Relaxed structures from a DFT study of P at the Σ3 (112)[1-10] symmetric tilt grain boundary in fcc Rh

They can include metastable forms and reference structures, such as a clean host or a free molecule. Learned potentials proposed many of the starting structures, and made any amorphous part.

A bicrystal and its third vector (PRh128), relaxed in r2SCAN:
129
Lattice="5.3749 6.5829 -0.0034 -5.3749 6.5829 -0.0034 0 -0.0132 25.3866" pbc="T T T"
Rh 0.671 1.593 0.536
Rh -2.016 8.172 0.535
Rh 0.671 8.172 0.536
Rh 3.358 8.172 0.535
Rh -3.361 6.044 1.346
Rh -0.673 6.041 1.348
Rh 2.015 6.041 1.345
Rh 4.702 6.044 1.346
Rh -2.017 3.819 1.976
Rh 0.671 3.82 1.977
Rh -2.016 10.402 1.972
Rh 0.671 10.403 1.97
Rh -0.673 1.652 2.821
Rh -3.36 8.235 2.814
Rh -0.673 8.234 2.818
Rh 2.015 8.234 2.818
Rh -4.704 6.03 3.642
Rh -2.016 6.029 3.644
Rh 0.671 6.03 3.645
Rh 3.358 6.029 3.644
Rh -0.674 3.839 4.343
Rh 2.015 3.839 4.34
Rh -0.672 10.42 4.336
Rh 2.014 10.42 4.336
Rh 0.671 1.653 5.156
Rh -2.017 8.235 5.156
Rh 0.671 8.235 5.154
Rh 3.358 8.235 5.156
Rh -3.37 6.037 5.939
Rh 2.019 6.042 5.948
Rh 4.711 6.037 5.939
Rh -0.677 6.042 5.952
Rh -2.02 3.837 6.673
Rh 0.671 3.837 6.668
Rh -2.013 10.42 6.669
Rh 0.671 10.422 6.671
Rh -0.671 1.645 7.488
Rh -3.363 8.228 7.481
Rh -0.672 8.231 7.488
Rh 2.014 8.231 7.488
Rh -2.032 6.048 8.244
Rh 0.671 6.044 8.244
Rh 3.373 6.048 8.244
Rh -4.704 6.043 8.288
Rh -0.675 3.848 8.984
Rh 2.016 3.848 8.981
Rh -0.672 10.436 8.991
Rh 2.013 10.436 8.991
Rh 0.671 1.633 9.839
Rh -2.036 8.232 9.816
Rh 3.377 8.232 9.816
Rh 0.671 8.256 9.816
Rh -0.751 6.006 10.579
Rh 2.092 6.006 10.576
Rh -3.371 6.053 10.68
Rh 4.712 6.053 10.68
Rh -2.045 3.819 11.29
Rh 0.671 3.791 11.302
Rh -1.988 10.402 11.287
Rh 0.671 10.441 11.307
Rh -0.678 1.689 12.158
P 0.671 6.399 12.22
Rh -3.356 8.271 12.151
Rh -0.698 8.33 12.207
Rh 2.039 8.329 12.207
Rh -3.364 4.956 13.244
Rh -0.669 11.539 13.241
Rh -0.737 4.889 13.262
Rh 2.079 4.889 13.259
Rh -4.704 7.107 14.054
Rh -2.043 7.113 14.102
Rh 3.384 7.113 14.102
Rh 0.671 7.222 14.255
Rh -0.659 2.724 14.743
Rh 2.001 2.724 14.74
Rh -0.698 9.354 14.737
Rh 2.039 9.354 14.737
Rh -2.014 4.919 15.573
Rh 0.671 4.898 15.607
Rh 3.356 4.919 15.573
Rh 0.671 11.507 15.555
Rh -3.365 7.111 16.396
Rh -0.696 7.106 16.438
Rh 2.038 7.106 16.438
Rh 4.707 7.111 16.399
Rh -2.014 2.728 17.106
Rh 0.671 2.717 17.109
Rh -2.02 9.311 17.103
Rh 0.671 9.31 17.096
Rh -3.364 4.911 17.91
Rh -0.677 4.91 17.919
Rh 2.019 4.91 17.916
Rh -0.669 11.493 17.907
Rh -4.704 7.102 18.716
Rh -2.027 7.106 18.73
Rh 0.671 7.106 18.725
Rh 3.369 7.106 18.73
Rh -0.672 2.723 19.436
Rh 2.014 2.723 19.432
Rh -0.673 9.308 19.426
Rh 2.015 9.308 19.426
Rh -2.019 4.916 20.239
Rh 0.671 4.917 20.235
Rh 3.361 4.916 20.239
Rh 0.671 11.499 20.238
Rh -0.674 7.104 21.05
Rh 2.016 7.104 21.05
Rh -3.362 7.103 21.055
Rh 4.704 7.103 21.058
Rh -2.018 2.709 21.744
Rh 0.671 2.709 21.742
Rh -2.015 9.292 21.74
Rh 0.671 9.291 21.739
Rh -3.36 4.912 22.574
Rh -0.673 4.913 22.571
Rh 2.015 4.913 22.568
Rh -0.673 11.494 22.571
Rh -4.704 7.081 23.418
Rh -2.017 7.081 23.416
Rh 0.671 7.082 23.413
Rh 3.359 7.081 23.416
Rh -0.674 2.723 24.042
Rh 2.016 2.723 24.039
Rh -0.672 9.303 24.039
Rh 2.014 9.303 24.039
Rh -2.016 4.85 24.854
Rh 0.671 4.851 24.851
Rh 3.358 4.85 24.854
Rh 0.671 11.432 24.852

A bicrystal and its third vector (PRh64), relaxed in r2SCAN:
65
Lattice="5.3749 0 0.0001 2.6874 6.5829 -0.0103 0.0003 -0.0395 25.5366" pbc="T T T"
Rh 0.673 1.59 0.534
Rh 3.36 1.59 0.533
Rh 4.704 6.043 1.337
Rh 7.391 6.043 1.337
Rh 3.36 3.821 1.968
Rh 6.047 3.822 1.972
Rh 2.016 1.654 2.816
Rh 4.704 1.655 2.816
Rh 3.36 6.032 3.631
Rh 6.047 6.032 3.633
Rh 2.016 3.839 4.334
Rh 4.704 3.839 4.335
Rh 3.36 1.656 5.158
Rh 6.047 1.652 5.159
Rh 4.71 6.039 5.927
Rh 7.385 6.039 5.927
Rh 3.36 3.841 6.666
Rh 6.047 3.839 6.668
Rh 2.019 1.653 7.494
Rh 4.701 1.653 7.494
Rh 6.047 6.048 8.24
Rh 3.36 6.06 8.207
Rh 2.021 3.856 8.991
Rh 4.699 3.856 8.991
Rh 3.36 1.668 9.83
Rh 6.047 1.659 9.82
Rh 4.652 6.022 10.588
Rh 7.442 6.023 10.589
Rh 3.359 3.805 11.326
Rh 6.048 3.811 11.296
Rh 1.992 1.743 12.287
Rh 4.727 1.745 12.289
P 6.047 6.371 12.29
Rh 2.058 4.82 13.351
Rh 4.662 4.819 13.35
Rh 0.673 0.485 14.228
Rh 3.361 0.578 14.345
Rh 1.993 2.694 14.903
Rh 4.729 2.694 14.904
Rh 3.361 4.866 15.696
Rh 6.048 4.851 15.732
Rh 2 0.467 16.565
Rh 4.722 0.467 16.565
Rh 3.361 2.668 17.252
Rh 6.048 2.678 17.264
Rh 2.021 4.857 18.054
Rh 4.701 4.857 18.054
Rh 0.673 0.47 18.884
Rh 3.361 0.469 18.863
Rh 2.019 2.67 19.578
Rh 4.703 2.67 19.578
Rh 3.361 4.861 20.382
Rh 6.048 4.863 20.38
Rh 2.018 0.466 21.202
Rh 4.703 0.466 21.202
Rh 3.361 2.654 21.891
Rh 6.048 2.654 21.889
Rh 2.017 4.857 22.715
Rh 4.705 4.858 22.715
Rh 0.673 0.446 23.565
Rh 3.361 0.443 23.563
Rh 2.017 2.667 24.187
Rh 4.705 2.667 24.187
Rh 3.361 4.793 24.996
Rh 6.049 4.795 24.997
